Relaxed point defects in PbTiO4 (I41md)

Each is one defect in a periodic cell, named by the atoms that it adds and removes. Nearby atoms may have rearranged, and its site needn't be the most stable one. Unless it was free, the lattice is the bulk crystal's, which may come from another functional.

One O vacancy (O47Pb12Ti12, charge +2), loosely relaxed in r2SCAN:
71
Lattice="6.7447 -6.7447 0 3.3723 -3.3723 9.6153 -3.3723 -10.117 3.2051" pbc="T T T"
O 4.673 -10.094 1.444
O 2.089 -3.357 1.451
Ti 3.388 -6.745 1.555
Pb 0.014 -3.519 1.583
O 1.33 -6.753 1.739
O 5.424 -6.707 1.742
O 3.344 -12.137 2.946
O 3.389 -14.713 3.028
O 3.332 -5.439 3.024
O 3.416 -7.98 3.067
Pb 3.386 -16.808 3.219
Pb 3.368 -10.056 3.194
Ti 6.741 -7.094 3.151
Ti 0.031 -6.847 3.163
O 6.719 -8.886 3.325
O 0.009 -8.812 3.348
O 0.031 -11.499 3.409
O -0.005 -4.759 3.36
O 5.499 -6.599 4.555
O 1.304 -13.567 4.655
O 5.445 -13.55 4.678
Pb 3.375 -13.317 4.673
O 1.26 -6.771 4.662
Ti 6.709 -10.281 4.823
Ti 0.004 -10.131 4.81
Pb 3.368 -6.656 4.785
O 4.705 -10.222 4.942
O 2.057 -10.148 4.949
O -2.044 -10.104 4.967
O 2.039 -3.394 4.953
O 6.705 -8.844 6.213
O -0.009 -11.396 6.278
O 6.77 -11.419 6.294
O 0.049 -8.85 6.253
Pb 0.024 -13.473 6.409
Pb 6.725 -13.515 6.429
Ti 3.368 -9.9 6.378
Pb 6.738 -6.756 6.37
O 3.424 -8.058 6.487
O 3.356 -5.396 6.535
O 3.353 -12.49 6.564
O 4.618 -16.752 7.764
O 2.117 -10.182 7.827
O 4.639 -10.221 7.843
O 8.84 -10.101 7.874
Pb -0.005 -10.088 8.005
Pb 6.735 -10.068 8.018
Ti 3.375 -6.582 8.021
O 1.333 -6.715 8.143
O 5.41 -6.686 8.13
O 1.353 -13.528 8.175
O 5.384 -13.518 8.165
Ti 3.371 -13.314 8.211
O 3.396 -8.011 9.383
O 3.386 -14.773 9.462
O 3.371 -5.451 9.494
Ti 6.758 -13.472 9.593
Ti -0.03 -13.446 9.572
O 3.352 -12.164 9.584
Pb 3.366 -10.066 9.611
Ti 6.74 -6.763 9.567
O 6.765 -15.513 9.723
O -0.013 -11.449 9.714
O 6.712 -8.764 9.748
O 6.756 -11.435 9.751
Ti 6.744 -16.858 11.141
O 1.283 -13.5 11.088
O 5.452 -13.447 11.056
O 4.699 -16.872 11.323
Pb 3.366 -13.606 11.292
O 2.035 -10.104 11.339

One Ti vacancy (O48Pb12Ti11, charge -4), relaxed in r2SCAN:
71
Lattice="6.7447 -6.7447 0 3.3723 -3.3723 9.6153 -3.3723 -10.117 3.2051" pbc="T T T"
O 2.115 -3.314 1.429
O 4.664 -10.092 1.456
O 5.215 -6.703 1.463
Ti 3.45 -6.703 1.568
Pb 0.024 -3.386 1.617
O 1.295 -6.72 1.721
O 3.336 -8.011 3.019
O 3.3 -5.444 3.046
O 3.383 -14.746 3.067
O 3.372 -12.193 3.065
Ti 0.04 -6.726 3.147
Pb 3.393 -10.094 3.201
Pb 3.373 -16.856 3.262
O 0.135 -11.488 3.273
O 0.116 -8.759 3.31
O 0.011 -4.796 3.324
O 6.746 -8.969 3.381
O 1.276 -13.547 4.629
O 5.475 -13.527 4.65
O -1.841 -10.16 4.672
O 1.314 -6.753 4.682
O 5.369 -6.713 4.741
Pb 3.375 -13.454 4.81
Ti -0.073 -10.139 4.754
Ti 6.74 -10.066 4.782
Pb 3.377 -6.76 4.825
O 2.093 -10.083 4.923
O 4.719 -10.115 4.952
O 2.056 -3.378 4.961
O 0.096 -11.41 6.244
O 0.041 -8.848 6.237
O 6.749 -11.458 6.302
O 6.744 -8.886 6.287
Pb 6.738 -6.753 6.293
Pb 0.014 -13.485 6.402
Ti 3.337 -10.154 6.369
Pb -0.015 -6.779 6.414
Ti 3.359 -3.375 6.415
O 3.343 -12.064 6.53
O 3.364 -14.627 6.57
O 3.324 -8.078 6.62
O 3.314 -5.376 6.606
O 4.631 -10.101 7.85
O 4.731 -16.892 7.943
O 2.047 -10.097 7.885
O 8.835 -10.088 7.889
Ti 3.354 -13.568 7.996
Pb 6.73 -10.156 8.023
Pb -0.019 -10.116 8.027
Ti 3.373 -6.724 7.973
O 5.404 -6.7 8.106
O 1.319 -13.49 8.173
O 5.406 -13.527 8.167
O 1.327 -6.747 8.167
O 3.371 -14.735 9.501
O 3.367 -12.17 9.487
O 3.377 -8.02 9.487
O 3.353 -5.478 9.479
Ti 6.734 -13.466 9.588
Pb 3.368 -10.104 9.612
O 6.637 -11.49 9.719
O 6.616 -8.748 9.677
O 6.792 -15.515 9.808
O 0.047 -11.482 9.807
O 1.276 -13.514 11.095
O 5.479 -13.513 11.062
Ti 6.755 -16.875 11.178
Pb 3.376 -13.446 11.229
O 4.71 -16.901 11.308
O 2.021 -10.138 11.361
Ti 3.38 -16.858 12.718

One Ti vacancy (O48Pb12Ti11, charge -3, atomic moments summing to 0.9 μB), loosely relaxed in r2SCAN:
71
Lattice="6.7447 -6.7447 0 3.3723 -3.3723 9.6153 -3.3723 -10.117 3.2051" pbc="T T T"
O 2.115 -3.316 1.432
O 4.661 -10.093 1.453
O 5.207 -6.706 1.456
Ti 3.442 -6.709 1.569
Pb 0.022 -3.374 1.626
O 1.297 -6.717 1.724
O 3.338 -8.013 3.026
O 3.376 -14.748 3.067
O 3.371 -12.198 3.068
O 3.302 -5.45 3.054
Pb 3.4 -10.097 3.205
Ti 0.033 -6.723 3.156
Pb 3.377 -16.855 3.27
O 0.133 -11.491 3.272
O 0.12 -8.756 3.312
O 0.004 -4.795 3.319
O 6.748 -8.955 3.383
O 1.273 -13.543 4.633
O 5.471 -13.526 4.649
O -1.829 -10.159 4.668
O 1.306 -6.751 4.683
O 5.38 -6.722 4.723
Pb 3.373 -13.464 4.819
Ti -0.059 -10.139 4.757
Ti 6.739 -10.065 4.778
Pb 3.367 -6.765 4.824
O 2.09 -10.088 4.921
O 4.724 -10.119 4.955
O 2.054 -3.382 4.963
O 0.094 -11.409 6.25
O 0.041 -8.847 6.241
O 6.752 -11.449 6.296
O 6.749 -8.877 6.285
Pb 6.74 -6.753 6.3
Pb 0.01 -13.487 6.406
Pb 6.721 -13.519 6.412
Ti 3.338 -10.153 6.374
Ti 3.361 -3.378 6.412
O 3.352 -12.065 6.53
O 3.363 -14.642 6.573
O 3.336 -8.075 6.612
O 3.328 -5.382 6.596
O 4.637 -10.098 7.846
O 4.718 -16.879 7.92
O 2.054 -10.09 7.882
O 8.84 -10.096 7.886
Ti 3.353 -13.568 7.991
Pb 6.733 -10.158 8.022
Pb -0.015 -10.117 8.025
Ti 3.367 -6.727 7.982
O 5.403 -6.701 8.106
O 1.323 -13.486 8.172
O 5.404 -13.527 8.169
O 1.328 -6.74 8.162
O 3.363 -14.741 9.499
O 3.369 -12.173 9.482
O 3.376 -8.016 9.492
O 3.357 -5.476 9.479
Ti 6.732 -13.466 9.59
Pb 3.373 -10.1 9.608
O 6.631 -11.492 9.72
O 6.619 -8.747 9.678
O 6.786 -15.518 9.801
O 0.036 -11.478 9.799
O 1.276 -13.508 11.093
O 5.478 -13.518 11.067
Ti 6.756 -16.875 11.184
Pb 3.376 -13.439 11.229
O 4.708 -16.9 11.308
O 2.018 -10.143 11.359
Ti 3.377 -16.86 12.729

One Pb vacancy (O48Pb11Ti12, charge -4), loosely relaxed in r2SCAN:
71
Lattice="6.7447 -6.7447 0 3.3723 -3.3723 9.6153 -3.3723 -10.117 3.2051" pbc="T T T"
O 4.638 -10.109 1.442
O 2.097 -3.335 1.458
Ti 3.528 -6.767 1.557
Pb -0.011 -3.28 1.562
O 1.315 -6.749 1.736
O 5.345 -6.744 1.851
O 3.373 -14.796 3.017
O 3.355 -12.222 3.064
O 3.313 -8.054 3.057
Ti 0.06 -6.726 3.138
O 3.301 -5.478 3.07
Pb 3.369 -10.152 3.198
Pb 3.365 -3.382 3.236
O 0.04 -11.47 3.344
O 0.031 -8.778 3.34
O 6.74 -8.771 3.319
O 0.005 -4.697 3.298
O 5.467 -13.497 4.64
O 1.277 -6.73 4.65
O 1.271 -13.531 4.67
O 5.482 -6.734 4.654
Pb 3.372 -13.572 4.779
Ti -0.129 -10.129 4.768
Ti 6.81 -10.114 4.768
Pb 3.393 -6.774 4.808
O 2.068 -10.125 4.943
O 4.727 -10.119 4.915
O 2.013 -3.351 4.909
O -1.946 -10.128 5.057
Ti 3.383 -16.851 6.245
O 6.744 -11.4 6.226
O 6.714 -8.844 6.243
O 0.086 -11.399 6.266
Ti 3.369 -10.028 6.328
O 0.082 -8.827 6.259
Pb 6.723 -13.486 6.396
O 3.394 -14.852 6.529
O 3.375 -12.193 6.517
O 3.385 -8.118 6.501
O 3.359 -5.427 6.515
Ti 3.368 -3.374 6.598
O 2.117 -10.128 7.848
O 8.804 -10.101 7.804
O 4.661 -16.889 7.86
O 4.69 -10.144 7.851
Ti 3.281 -13.447 7.952
Pb 0.004 -10.107 8.014
Pb 6.779 -10.13 8.031
O 1.358 -13.503 8.117
O 5.413 -13.477 8.128
O 1.324 -6.709 8.129
O 5.427 -6.716 8.137
Ti 3.353 -6.56 8.071
O 3.385 -12.196 9.441
O 3.373 -5.443 9.419
O 3.416 -14.756 9.45
O 3.381 -8.019 9.481
Pb 3.386 -16.854 9.583
Ti 6.705 -13.584 9.563
Pb 3.399 -10.092 9.596
Ti 6.745 -6.757 9.57
O 6.749 -15.482 9.691
O 0.02 -11.439 9.723
O 6.727 -11.443 9.77
O 6.712 -8.759 9.759
O 1.305 -13.503 11.011
O 5.439 -13.493 11.054
Pb 3.332 -13.488 11.228
Ti 6.772 -17.052 11.285
O 4.693 -16.896 11.345
O 2.043 -10.145 11.339

One interstitial O atom (O49Pb12Ti12, charge -2), loosely relaxed in r2SCAN:
73
Lattice="6.7447 -6.7447 0 3.3723 -3.3723 9.6153 -3.3723 -10.117 3.2051" pbc="T T T"
O 4.618 -10.378 1.446
O 2.031 -3.411 1.43
O 5.634 -5.8 1.606
Ti 3.912 -6.861 1.666
Pb -0.075 -3.208 1.651
O 1.208 -6.755 1.769
O 5.435 -7.959 2.115
O 3.496 -14.765 2.858
O 3.278 -12.245 3.097
O 3.15 -8.035 3.102
Ti 6.685 -6.836 3.141
Ti 0.019 -6.694 3.145
O 3.431 -5.54 3.054
Pb 3.385 -10.135 3.217
Pb 3.27 -3.429 3.188
O -0.041 -11.444 3.319
O -0.047 -4.696 3.343
O -0.051 -8.773 3.36
O 7.11 -8.851 3.517
O 5.43 -6.809 4.644
O 5.341 -13.497 4.661
O 1.211 -13.387 4.654
Ti -0.023 -10.167 4.742
O 1.187 -6.696 4.69
Pb 3.261 -13.748 4.796
Ti 6.755 -10.17 4.826
Pb 3.293 -6.762 4.849
O -2.028 -10.184 4.935
O 4.729 -10.102 4.936
O 2.026 -10.147 4.954
O 2.062 -3.546 4.984
O -0.011 -11.437 6.247
O 6.73 -11.427 6.337
O -0.023 -8.87 6.251
O 6.773 -8.87 6.296
Pb 6.593 -13.528 6.407
Ti 3.338 -10.257 6.375
Pb 6.727 -6.749 6.396
O 3.357 -12.177 6.507
O 3.35 -8.11 6.552
O 3.415 -5.437 6.551
O 3.488 -14.83 6.69
O 2.084 -10.129 7.845
O 8.851 -10.13 7.848
O 4.614 -16.853 7.868
O 4.634 -10.136 7.88
Ti 3.293 -13.491 8.001
Pb -0.037 -10.178 7.99
Ti 3.351 -6.815 7.959
O 1.324 -13.482 8.09
Pb 6.73 -10.13 8.07
O 1.308 -6.784 8.114
O 5.393 -6.825 8.134
O 5.386 -13.399 8.207
O 3.366 -5.451 9.415
O 3.354 -14.757 9.478
Ti 6.767 -13.521 9.548
O 3.322 -12.174 9.484
O 3.356 -7.972 9.486
Ti -0.005 -13.467 9.607
Pb 3.356 -10.065 9.628
Ti 6.732 -6.846 9.563
O 6.679 -15.542 9.655
O -0.013 -11.489 9.708
O 6.921 -11.464 9.798
O 6.814 -8.801 9.766
O 1.315 -13.533 11.033
O 5.486 -13.496 11.056
Ti 6.771 -16.758 11.195
Pb 3.408 -13.446 11.223
O 1.971 -10.01 11.304
O 4.674 -16.857 11.353
Pb 0.064 -13.483 12.787

One interstitial O atom (O49Pb12Ti12, charge -1, atomic moments summing to 0.9 μB), loosely relaxed in r2SCAN:
73
Lattice="6.7447 -6.7447 0 3.3723 -3.3723 9.6153 -3.3723 -10.117 3.2051" pbc="T T T"
O 4.641 -10.26 1.468
O 5.468 -5.959 1.466
O 2.07 -3.383 1.455
Ti 3.637 -6.836 1.642
Pb -0.024 -3.283 1.643
O 1.309 -6.767 1.76
O 5.338 -7.793 2.138
O 3.516 -14.758 2.937
O 3.317 -12.234 3.065
O 3.109 -8.062 3.13
Ti 0.051 -6.726 3.148
O 3.407 -5.527 3.075
Pb 3.37 -10.144 3.226
Ti 6.669 -6.785 3.163
Pb 3.337 -3.415 3.194
O -0.036 -11.455 3.333
O -0.006 -4.721 3.342
O -0.036 -8.788 3.354
O 6.968 -8.847 3.478
O 1.258 -13.475 4.646
O 5.414 -13.48 4.658
O 5.439 -6.779 4.676
O 1.224 -6.715 4.688
Pb 3.337 -13.614 4.791
Ti -0.025 -10.155 4.758
Ti 6.732 -10.182 4.815
O -2.066 -10.163 4.949
O 4.72 -10.129 4.942
Pb 3.323 -6.774 4.858
O 2.017 -10.158 4.96
O 2.063 -3.48 4.964
O -0.01 -11.43 6.253
O 6.756 -11.423 6.325
O -0.022 -8.868 6.252
O 6.764 -8.87 6.283
Pb 6.654 -13.522 6.412
Ti 3.334 -10.216 6.387
Ti 3.345 -3.375 6.383
O 3.36 -12.177 6.524
O 3.407 -14.836 6.606
O 3.355 -8.111 6.57
O 3.376 -5.425 6.56
O 4.621 -16.865 7.848
O 4.644 -10.151 7.86
O 2.092 -10.135 7.863
O 8.858 -10.112 7.856
Ti 3.312 -13.5 8.002
Pb -0.024 -10.16 7.998
Ti 3.356 -6.798 7.982
O 1.338 -13.49 8.116
Pb 6.743 -10.119 8.051
O 1.322 -6.777 8.135
O 5.398 -6.779 8.13
O 5.397 -13.454 8.184
O 3.379 -14.776 9.463
O 3.355 -12.197 9.47
O 3.375 -7.994 9.486
O 3.358 -5.46 9.45
Pb 3.394 -16.88 9.609
Ti 6.755 -13.514 9.56
Pb 3.407 -10.09 9.628
Ti 6.714 -6.831 9.564
O 6.717 -15.537 9.695
O -0.012 -11.473 9.729
O 6.66 -8.791 9.748
O 6.836 -11.466 9.779
O 1.327 -13.527 11.013
O 5.486 -13.508 11.056
Ti 6.794 -16.814 11.182
Pb 3.409 -13.48 11.218
O 2.029 -10.054 11.317
O 4.695 -16.889 11.369
Pb 0.107 -13.489 12.76

One interstitial Ti atom (O48Pb12Ti13, charge +4), loosely relaxed in r2SCAN:
73
Lattice="6.7447 -6.7447 0 3.3723 -3.3723 9.6153 -3.3723 -10.117 3.2051" pbc="T T T"
O 4.697 -10.273 1.483
Ti 3.102 -6.477 1.549
O 2.132 -3.332 1.489
Ti 5.215 -8.426 1.619
O 1.256 -6.589 1.713
O 5.479 -6.576 1.701
Pb 0.18 -3.98 1.658
O 3.622 -8.065 2.873
O 3.42 -14.725 3.048
O 6.433 -8.846 3.049
O 3.337 -12.222 3.062
O 3.321 -5.456 3.086
Pb -3.101 -10.049 3.154
Ti -0.134 -6.928 3.244
Pb 3.242 -10.17 3.256
O -0.074 -8.832 3.256
O 0.1 -11.442 3.394
O -0.006 -4.794 3.535
O 1.318 -6.934 4.612
O 5.475 -6.755 4.627
O 1.277 -13.563 4.665
O 5.461 -13.551 4.701
Pb 3.356 -13.436 4.823
Ti 6.657 -10.069 4.813
Pb 3.4 -6.817 4.778
Ti 0.073 -10.06 4.855
O 4.681 -10.069 4.946
O 2.016 -3.25 4.907
O -1.989 -10.051 4.963
O 2.033 -9.969 4.982
O 0.055 -11.368 6.231
O 6.781 -11.369 6.227
O 6.696 -8.854 6.324
O -0.045 -8.82 6.327
Ti 3.274 -3.413 6.343
Ti 3.506 -16.634 6.433
Pb 0.059 -13.453 6.434
Pb 6.64 -6.771 6.438
Pb 0.096 -6.724 6.407
O 3.351 -12.135 6.549
Ti 3.466 -10.044 6.464
O 3.271 -5.413 6.496
O 3.441 -14.788 6.564
O 3.447 -8.041 6.623
O 2.077 -10.109 7.83
O 4.632 -17.02 7.861
O 4.686 -10.207 7.908
O 8.914 -10.103 7.906
Ti 3.332 -13.403 8.003
Pb -0.019 -10.172 8.028
Ti 3.316 -6.664 7.991
O 5.451 -13.404 8.137
Pb 6.821 -10.188 8.064
O 1.358 -13.487 8.16
O 1.359 -6.698 8.175
O 5.337 -6.526 8.226
O 3.487 -14.816 9.404
O 3.408 -8.084 9.362
Ti 6.64 -13.646 9.543
O 3.394 -12.26 9.502
Pb 3.255 -10.198 9.59
O 6.688 -15.526 9.714
O 6.621 -8.737 9.693
O 0.034 -11.454 9.782
O 3.106 -5.415 9.758
O 6.984 -11.418 9.921
O 1.326 -13.61 10.985
O 5.485 -13.429 11.058
Ti 6.657 -16.909 11.199
Pb 3.402 -13.643 11.193
O 4.68 -16.862 11.346
O 2.037 -10.043 11.358
Ti 3.373 -16.758 12.793

One interstitial Pb atom (O48Pb13Ti12, charge +4), loosely relaxed in r2SCAN:
73
Lattice="6.7447 -6.7447 0 3.3723 -3.3723 9.6153 -3.3723 -10.117 3.2051" pbc="T T T"
O 2.103 -3.372 1.365
O 4.685 -10.072 1.474
Ti 3.208 -6.892 1.493
Pb -0.002 -3.546 1.574
O 1.366 -6.78 1.68
O 5.464 -6.515 1.786
O 3.307 -12.164 2.958
O 3.452 -8.003 3.044
O 3.37 -14.684 3.09
O 3.286 -5.445 3.092
Ti 5.178 -5.196 3.078
Pb 3.336 -10.09 3.167
Ti -0.045 -6.798 3.173
Pb 2.998 -3.234 3.242
O 6.952 -8.999 3.314
O 0.185 -8.826 3.271
O 0.085 -4.797 3.349
O 0.341 -11.562 3.422
O -1.822 -10.108 4.487
O 5.428 -6.518 4.519
O 5.507 -13.545 4.633
Ti 0.262 -10.071 4.69
O 1.266 -6.839 4.694
Pb 3.451 -13.188 4.753
Ti 6.716 -10.27 4.843
O 4.727 -10.244 4.853
Pb 3.309 -6.878 4.875
O 1.384 -13.783 4.996
O 2.129 -10.058 5.011
O 2.019 -3.439 5.085
O 6.593 -8.839 6.192
Pb 4.136 -17.103 6.339
O 6.727 -11.444 6.301
O -0.255 -11.287 6.283
O -0.109 -8.888 6.265
Ti 3.609 -10.039 6.432
Pb 0.013 -6.794 6.429
Pb 6.59 -6.748 6.413
O 3.586 -14.766 6.501
O 3.46 -5.46 6.546
O 3.507 -12.133 6.584
O 3.609 -8.112 6.577
O 2.222 -10.13 7.796
O 8.907 -10.09 7.773
O 1.33 -13.755 7.896
O 4.747 -10.178 7.943
Ti 3.587 -13.378 8.049
Pb 6.841 -10.055 7.995
Pb 0.197 -10.059 8.068
O 1.387 -6.809 8.115
Ti 3.381 -6.649 8.07
O 4.833 -16.848 8.219
O 5.466 -13.485 8.186
O 5.468 -6.678 8.257
O 3.359 -14.783 9.445
O 3.409 -8.071 9.426
Ti 0.201 -13.585 9.509
O 3.293 -12.25 9.481
Pb 10.046 -10.055 9.538
O 3.314 -5.459 9.5
Ti 6.858 -13.585 9.617
Pb 3.349 -10.16 9.625
O 0.202 -11.505 9.717
O 6.851 -11.445 9.719
O 6.869 -15.512 9.794
O 6.835 -8.78 9.767
O 5.492 -13.415 11.002
O 1.322 -13.571 11.069
Ti 6.68 -17.002 11.16
Pb 3.412 -13.649 11.242
O 4.723 -16.977 11.281
O 2.074 -10.142 11.383
Ti 3.467 -16.947 12.786

One interstitial Pb atom (O48Pb13Ti12, charge +2), loosely relaxed in r2SCAN:
73
Lattice="6.7447 -6.7447 0 3.3723 -3.3723 9.6153 -3.3723 -10.117 3.2051" pbc="T T T"
O 4.608 -10.097 1.37
Pb -0.109 -3.662 1.515
O 2.014 -3.257 1.545
Ti 3.223 -6.713 1.562
O 1.292 -6.778 1.749
O 5.329 -6.569 1.67
O 3.381 -12.144 2.958
O 3.498 -14.727 3.064
Pb 3.332 -10.099 3.126
O 3.448 -8.067 3.052
Ti -0.093 -6.811 3.146
O 3.236 -5.637 3.056
Ti -0.044 -13.443 3.227
Pb -3.344 -10.125 3.249
Pb 1.752 -1.88 3.233
O 6.455 -8.905 3.279
O -0.092 -8.78 3.282
O -0.008 -11.421 3.426
O -0.04 -4.767 3.35
O 1.399 -13.519 4.312
O 1.245 -6.849 4.613
O 5.51 -13.451 4.703
Pb 3.467 -13.287 4.735
Ti 0.201 -9.953 4.726
O 5.42 -6.643 4.66
Ti 6.498 -10.308 4.85
Pb 3.309 -6.842 4.819
O 4.627 -10.306 4.937
O 2.049 -9.984 4.911
O 2.021 -3.248 4.922
O -2.112 -10.219 5.065
O 6.598 -8.864 6.195
O -0.074 -8.768 6.24
Ti 3.088 -16.535 6.337
O 6.816 -11.379 6.311
O 0.27 -11.237 6.31
Pb 6.773 -6.783 6.374
Pb 0.129 -6.704 6.421
O 3.214 -14.71 6.485
Pb 0.755 -13.786 6.46
Ti 3.394 -10.026 6.461
O 3.431 -8.109 6.542
O 3.238 -5.414 6.504
O 3.268 -12.159 6.556
O 4.658 -16.97 7.74
O 4.683 -10.213 7.834
O 2.124 -10.107 7.878
O 8.849 -10.015 7.931
Pb 6.777 -9.997 8.042
Ti 3.44 -6.577 7.981
O 5.423 -13.45 8.062
Ti 3.517 -13.358 8.085
Pb 0.065 -9.819 8.077
O 5.405 -6.59 8.071
O 1.336 -6.8 8.181
O 1.485 -13.468 8.563
O 3.476 -8.082 9.346
O 3.551 -14.816 9.392
O 3.486 -12.204 9.533
O 3.328 -5.507 9.502
Ti -0.037 -13.403 9.554
Ti 6.704 -13.384 9.581
Pb 3.392 -10.141 9.616
O -0.024 -11.374 9.694
O 6.705 -11.429 9.708
O 6.641 -15.444 9.809
O 6.536 -8.721 9.786
O 5.386 -13.422 11.042
O 1.242 -13.528 11.124
Ti 6.651 -16.957 11.194
Pb 3.31 -13.654 11.198
O 4.666 -16.931 11.322
O 2.031 -10.052 11.307

One interstitial Pb atom (O48Pb13Ti12, charge +3, atomic moments summing to 0.9 μB), loosely relaxed in r2SCAN:
73
Lattice="6.7447 -6.7447 0 3.3723 -3.3723 9.6153 -3.3723 -10.117 3.2051" pbc="T T T"
Ti 3.297 -3.335 0.019
O 4.605 -10.095 1.374
Pb -0.102 -3.68 1.52
Ti 3.243 -6.725 1.551
O 5.332 -6.581 1.648
O 2.026 -3.266 1.592
O 1.316 -6.758 1.77
O 3.375 -12.128 2.96
O 3.444 -8.021 3.041
O 3.48 -14.718 3.074
Pb 3.329 -10.065 3.132
Ti -0.092 -6.813 3.145
O 3.314 -5.546 3.063
Pb -3.325 -10.124 3.227
Pb 1.71 -1.82 3.221
O 6.439 -8.932 3.275
O -0.077 -8.801 3.285
O -0.029 -11.439 3.427
O -0.062 -4.791 3.36
O 1.38 -13.504 4.433
O 1.256 -6.872 4.618
O 5.519 -13.497 4.713
Pb 3.482 -13.258 4.735
Ti 0.193 -9.954 4.719
O 5.426 -6.667 4.661
Ti 6.475 -10.326 4.849
Pb 3.315 -6.781 4.815
O 2.084 -3.258 4.848
O 4.621 -10.314 4.941
O 2.044 -9.992 4.908
O -2.119 -10.197 5.067
O 6.655 -8.873 6.183
Ti 3.049 -16.5 6.327
O 0.274 -11.354 6.332
O 6.828 -11.397 6.298
O -0.05 -8.826 6.254
Pb 6.781 -6.789 6.378
Pb 0.148 -6.734 6.419
O 3.148 -14.685 6.484
Pb 0.748 -13.72 6.46
Ti 3.372 -10.001 6.463
O 3.428 -8.093 6.53
O 3.236 -5.397 6.519
O 3.263 -12.146 6.557
O 4.645 -16.948 7.734
O 4.685 -10.206 7.826
O 2.133 -10.093 7.891
O 8.846 -10.025 7.91
Pb 6.774 -10.007 8.032
Ti 3.426 -6.59 7.984
O 5.436 -13.455 8.051
Ti 3.543 -13.352 8.067
Pb 0.068 -9.871 8.091
O 5.413 -6.6 8.09
O 1.343 -6.798 8.187
O 1.46 -13.477 8.446
O 3.533 -14.814 9.387
O 3.485 -8.086 9.356
Ti -0.077 -13.402 9.545
O 3.449 -12.217 9.519
O 3.35 -5.51 9.504
Ti 6.706 -13.407 9.592
Pb 3.426 -10.152 9.622
O -0.054 -11.383 9.709
O 6.701 -11.414 9.719
O 6.637 -15.451 9.804
O 6.549 -8.71 9.781
O 5.389 -13.41 11.046
O 1.246 -13.512 11.077
Ti 6.647 -16.936 11.214
Pb 3.311 -13.672 11.198
O 2.04 -10.07 11.309
O 4.664 -16.918 11.366

O in place of one Ti atom (O49Pb12Ti11, charge -2), loosely relaxed in r2SCAN:
72
Lattice="6.7447 -6.7447 0 3.3723 -3.3723 9.6153 -3.3723 -10.117 3.2051" pbc="T T T"
Pb 6.705 -6.744 0.087
O 2.124 -3.33 1.382
O 4.68 -10.115 1.497
Ti 3.162 -6.674 1.569
Pb 0.035 -3.458 1.607
O 1.28 -6.768 1.666
O 5.265 -6.38 1.857
O 3.338 -7.999 3.003
O 3.385 -14.769 3.09
O 3.37 -12.212 3.07
O 5.789 -7.07 3.079
O 3.118 -5.424 3.056
Pb 3.332 -10.105 3.201
Ti -0.036 -6.755 3.212
Pb 3.299 -3.351 3.227
O 0.198 -11.493 3.269
O 0.111 -8.777 3.302
O 0.037 -4.848 3.316
O 6.962 -9.082 3.379
O 5.42 -6.401 4.267
O 5.458 -13.519 4.646
O -1.838 -10.216 4.643
O 1.26 -13.539 4.686
O 1.248 -6.802 4.713
Pb 3.347 -13.464 4.819
Ti -0.078 -10.112 4.77
Ti 6.781 -10.12 4.799
Pb 3.316 -6.767 4.801
O 4.737 -10.112 4.898
O 2.092 -10.047 4.946
O 2.06 -3.404 5.044
O 6.744 -11.463 6.315
O 0.09 -11.407 6.251
Ti 3.412 -10.158 6.343
O 6.658 -8.853 6.268
O -0.032 -8.849 6.253
Pb 6.694 -13.528 6.452
O 3.366 -12.047 6.524
O 3.43 -5.406 6.545
O 3.553 -14.592 6.576
O 3.463 -8.046 6.556
O 2.063 -10.03 7.829
O 4.723 -16.939 7.947
O 4.652 -10.12 7.882
O 8.856 -10.111 7.908
Ti 3.394 -13.538 7.991
Pb 6.752 -10.152 8.029
Pb -0.005 -10.125 8.025
Ti 3.444 -6.712 7.967
O 1.333 -13.5 8.134
O 5.47 -6.698 8.087
O 5.431 -13.461 8.232
O 1.368 -6.763 8.151
O 3.325 -14.777 9.471
O 3.333 -12.182 9.486
O 3.431 -8.028 9.451
O 3.336 -5.475 9.494
Pb 3.488 -16.875 9.569
Ti 0.084 -13.479 9.621
Ti 6.826 -13.464 9.6
Pb 3.289 -10.115 9.578
O 6.734 -8.793 9.739
O 6.811 -15.525 9.805
O 0.093 -11.485 9.796
O 6.809 -11.453 9.785
O 5.487 -13.491 11.034
O 1.286 -13.534 11.118
Ti 6.773 -16.873 11.192
Pb 3.384 -13.459 11.215
O 4.763 -16.923 11.342
O 2.028 -10.141 11.366
Ti 3.44 -16.786 12.776
